Relaxed structures: R-3m Sb2Te2Se(0001) on Cmcm NaAlF4(010)

5 cells of Sb2Te2Se(0001) on 4 of NaAlF4(010), with [10-10] along [100]; the film is strained by −0.7% and −0.8% in the plane and +1.0% along its normal. The learned potential PET-MAD placed the film on the substrate, for up to three pairs of terminations. DFT then relaxed up to 6 Å on each side of the interface, with the rest of the substrate held and the rest of the film rigid, and the same atoms of each slab alone.

The interface (24 Al, 96 F, 24 Na, 30 Sb, 15 Se and 30 Te atoms), relaxed in r2SCAN+rVV10:
219
Lattice="-7.2127 0 0 -3.6063 -10.4296 0 0 0 64" pbc="T T F"
F -7.214 -10.393 6.78
F -3.608 -10.393 6.78
F -7.213 -7.847 6.79
F -3.607 -7.847 6.79
Na -9.018 -6.513 6.772
Na -5.412 -6.513 6.772
F -7.214 -5.179 6.78
F -3.608 -5.179 6.78
F -7.214 -2.632 6.79
F -3.607 -2.632 6.79
Na -5.412 -1.298 6.772
Na -1.806 -1.298 6.772
Al -7.213 -9.125 7.995
Al -3.607 -9.125 7.995
Al -7.213 -3.911 7.995
Al -3.607 -3.911 7.995
F -9.017 -9.128 8.089
F -5.41 -9.128 8.089
F -5.41 -3.913 8.089
F -1.804 -3.913 8.089
F -7.215 -7.828 9.301
F -3.609 -7.828 9.301
F -7.213 -5.219 9.293
F -3.607 -5.219 9.293
F -7.215 -2.613 9.301
F -3.609 -2.613 9.301
F -7.213 -0.004 9.293
F -3.607 -0.004 9.293
F -9.016 -6.518 10.503
F -5.409 -6.518 10.503
F -5.409 -1.303 10.503
F -1.803 -1.303 10.503
Al -7.212 -6.519 10.569
Al -3.606 -6.519 10.569
Al -7.212 -1.304 10.569
Al -3.606 -1.304 10.569
F -7.213 -7.764 11.832
F -3.606 -7.764 11.832
F -7.213 -5.274 11.832
F -3.606 -5.274 11.832
F -7.213 -2.549 11.832
F -3.606 -2.549 11.832
F -7.213 -0.059 11.832
F -3.606 -0.059 11.832
Na -9.016 -9.126 12.185
Na -5.41 -9.126 12.185
Na -5.41 -3.911 12.185
Na -1.803 -3.911 12.185
Na -7.213 -6.518 13.8
Na -3.606 -6.518 13.8
Na -7.213 -1.304 13.8
Na -3.606 -1.304 13.8
F -9.016 -10.371 14.153
F -5.41 -10.371 14.153
F -9.016 -7.881 14.153
F -5.41 -7.881 14.153
F -5.41 -5.156 14.153
F -1.803 -5.156 14.153
F -5.41 -2.666 14.153
F -1.803 -2.666 14.153
Al -9.016 -9.126 15.417
Al -5.41 -9.126 15.417
Al -5.41 -3.911 15.417
Al -1.803 -3.911 15.417
F -7.213 -9.126 15.481
F -3.606 -9.126 15.481
F -7.213 -3.911 15.481
F -3.606 -3.911 15.481
F -9.016 -7.822 16.684
F -5.41 -7.822 16.684
F -5.41 -5.215 16.684
F -1.803 -5.215 16.684
F -5.41 -2.607 16.684
F -1.803 -2.607 16.684
F -5.41 0 16.684
F -1.803 0 16.684
F -7.213 -6.518 17.887
F -3.606 -6.518 17.887
F -7.213 -1.304 17.887
F -3.606 -1.304 17.887
Al -9.016 -6.518 17.95
Al -5.41 -6.518 17.95
Al -5.41 -1.304 17.95
Al -1.803 -1.304 17.95
F -9.016 -7.764 19.214
F -5.41 -7.764 19.214
F -9.016 -5.274 19.214
F -5.41 -5.274 19.214
F -5.41 -2.549 19.214
F -1.803 -2.549 19.214
F -5.41 -0.059 19.214
F -1.803 -0.059 19.214
Na -7.213 -9.126 19.568
Na -3.606 -9.126 19.568
Na -7.213 -3.911 19.568
Na -3.606 -3.911 19.568
Na -9.016 -6.518 21.183
Na -5.41 -6.518 21.183
Na -5.41 -1.304 21.183
Na -1.803 -1.304 21.183
F -7.213 -10.371 21.536
F -3.606 -10.371 21.536
F -7.213 -7.881 21.536
F -3.606 -7.881 21.536
F -7.213 -5.156 21.536
F -3.606 -5.156 21.536
F -7.213 -2.666 21.536
F -3.606 -2.666 21.536
F -9.015 -9.124 22.812
Al -7.22 -9.127 22.797
Al -3.598 -9.127 22.797
Al -7.225 -3.91 22.798
Al -3.593 -3.91 22.798
F -1.803 -3.911 22.775
F -5.409 -9.129 22.916
F -5.409 -3.91 22.947
F -7.278 -7.825 24.071
F -3.541 -7.825 24.071
F -7.326 -5.211 24.073
F -3.493 -5.211 24.073
F -7.326 -2.606 24.071
F -3.493 -2.606 24.072
F -7.143 -0.005 24.066
F -3.676 -0.005 24.067
F -5.409 -6.471 25.094
F -5.409 -1.492 25.237
F -1.803 -1.118 25.317
F -9.016 -6.563 25.432
Al -7.186 -6.518 25.366
Al -3.633 -6.517 25.367
Al -7.206 -1.303 25.372
Al -3.613 -1.304 25.373
Na -1.803 -3.99 26.396
Na -9.016 -8.992 26.465
Na -5.41 -9.261 26.582
F -7.082 -7.789 26.565
F -3.736 -7.788 26.566
F -7.138 -5.246 26.568
F -3.681 -5.245 26.569
F -7.3 -2.57 26.578
F -3.519 -2.571 26.578
F -7.076 -0.034 26.571
F -3.743 -0.035 26.571
Na -5.412 -3.823 26.669
Te -5.38 -6.271 29.628
Te -8.984 -8.346 29.685
Te -1.768 -4.181 29.683
Te -5.383 -2.081 29.652
Te -1.774 -0.02 29.677
Sb -4.178 -8.344 31.395
Sb -7.752 -6.258 31.391
Sb -4.186 -4.181 31.381
Sb -7.759 -2.1 31.405
Sb -4.164 -0.002 31.409
Se -6.591 -8.355 33.194
Se -2.983 -6.262 33.203
Se -6.588 -4.177 33.191
Se -2.984 -2.097 33.202
Se -6.591 -0.002 33.2
Sb -8.997 -8.347 34.996
Sb -5.39 -6.261 34.996
Sb -1.784 -4.175 34.996
Sb -5.39 -2.089 34.996
Sb -1.784 -0.003 34.996
Te -4.189 -8.349 36.745
Te -7.796 -6.263 36.745
Te -4.189 -4.177 36.745
Te -7.796 -2.091 36.745
Te -4.189 -0.005 36.745
Te -6.584 -8.346 39.898
Te -2.978 -6.26 39.898
Te -6.584 -4.174 39.898
Te -2.978 -2.088 39.898
Te -6.584 -0.002 39.898
Sb -8.99 -8.347 41.645
Sb -5.384 -6.261 41.645
Sb -1.778 -4.175 41.645
Sb -5.384 -2.089 41.645
Sb -1.778 -0.003 41.645
Se -4.184 -8.347 43.441
Se -7.79 -6.261 43.441
Se -4.184 -4.176 43.441
Se -7.79 -2.09 43.441
Se -4.184 -0.004 43.441
Sb -6.592 -8.347 45.237
Sb -2.986 -6.261 45.237
Sb -6.592 -4.175 45.237
Sb -2.986 -2.089 45.237
Sb -6.592 -0.003 45.237
Te -8.998 -8.349 46.986
Te -5.391 -6.263 46.986
Te -1.785 -4.177 46.986
Te -5.391 -2.091 46.986
Te -1.785 -0.005 46.986
Te -4.18 -8.346 50.138
Te -7.786 -6.26 50.138
Te -4.18 -4.174 50.138
Te -7.786 -2.088 50.138
Te -4.18 -0.002 50.138
Sb -6.586 -8.347 51.886
Sb -2.98 -6.261 51.886
Sb -6.586 -4.175 51.886
Sb -2.98 -2.089 51.886
Sb -6.586 -0.003 51.886
Se -8.99 -8.346 53.693
Se -5.384 -6.26 53.693
Se -1.777 -4.174 53.693
Se -5.384 -2.088 53.693
Se -1.777 -0.002 53.693
Sb -4.19 -8.346 55.502
Sb -7.796 -6.26 55.502
Sb -4.19 -4.174 55.502
Sb -7.796 -2.088 55.502
Sb -4.189 -0.002 55.502
Te -6.594 -8.351 57.24
Te -2.988 -6.265 57.24
Te -6.594 -4.179 57.24
Te -2.988 -2.093 57.24
Te -6.594 -0.007 57.24

The strained slab of R-3m Sb2Te2Se(0001) alone (30 Sb, 15 Se and 30 Te atoms), relaxed in r2SCAN+rVV10:
75
Lattice="-7.2127 0 0 -3.6063 -10.4296 0 0 0 40.96" pbc="T T F"
Te -8.983 -8.35 6.682
Te -5.377 -6.264 6.682
Te -1.77 -4.178 6.682
Te -5.377 -2.092 6.682
Te -1.77 -0.006 6.682
Sb -4.175 -8.348 8.418
Sb -7.782 -6.263 8.418
Sb -4.175 -4.177 8.418
Sb -7.782 -2.091 8.418
Sb -4.175 -0.005 8.418
Se -6.584 -8.349 10.229
Se -2.978 -6.263 10.229
Se -6.584 -4.177 10.229
Se -2.978 -2.091 10.229
Se -6.584 -0.005 10.229
Sb -8.995 -8.35 12.035
Sb -5.388 -6.264 12.035
Sb -1.782 -4.178 12.035
Sb -5.388 -2.092 12.035
Sb -1.782 -0.006 12.035
Te -4.187 -8.352 13.784
Te -7.794 -6.266 13.784
Te -4.187 -4.18 13.784
Te -7.794 -2.094 13.784
Te -4.187 -0.008 13.784
Te -6.582 -8.35 16.936
Te -2.976 -6.264 16.936
Te -6.582 -4.178 16.936
Te -2.976 -2.092 16.936
Te -6.582 -0.006 16.936
Sb -8.988 -8.35 18.684
Sb -5.382 -6.264 18.684
Sb -1.776 -4.178 18.684
Sb -5.382 -2.092 18.684
Sb -1.776 -0.007 18.684
Se -4.182 -8.351 20.48
Se -7.788 -6.265 20.48
Se -4.182 -4.179 20.48
Se -7.788 -2.093 20.48
Se -4.182 -0.007 20.48
Sb -6.591 -8.35 22.276
Sb -2.984 -6.264 22.276
Sb -6.591 -4.178 22.276
Sb -2.984 -2.092 22.276
Sb -6.591 -0.006 22.276
Te -8.996 -8.352 24.024
Te -5.389 -6.266 24.024
Te -1.783 -4.18 24.024
Te -5.389 -2.094 24.024
Te -1.783 -0.008 24.024
Te -4.178 -8.35 27.177
Te -7.784 -6.264 27.177
Te -4.178 -4.178 27.177
Te -7.784 -2.092 27.177
Te -4.178 -0.006 27.177
Sb -6.584 -8.35 28.924
Sb -2.978 -6.264 28.924
Sb -6.584 -4.178 28.924
Sb -2.978 -2.092 28.924
Sb -6.584 -0.007 28.924
Se -8.988 -8.349 30.732
Se -5.382 -6.263 30.732
Se -1.776 -4.177 30.732
Se -5.382 -2.091 30.732
Se -1.776 -0.006 30.732
Sb -4.188 -8.349 32.541
Sb -7.794 -6.263 32.541
Sb -4.188 -4.178 32.541
Sb -7.794 -2.091 32.541
Sb -4.188 -0.006 32.541
Te -6.593 -8.354 34.278
Te -2.986 -6.268 34.278
Te -6.593 -4.182 34.278
Te -2.986 -2.096 34.278
Te -6.592 -0.01 34.278
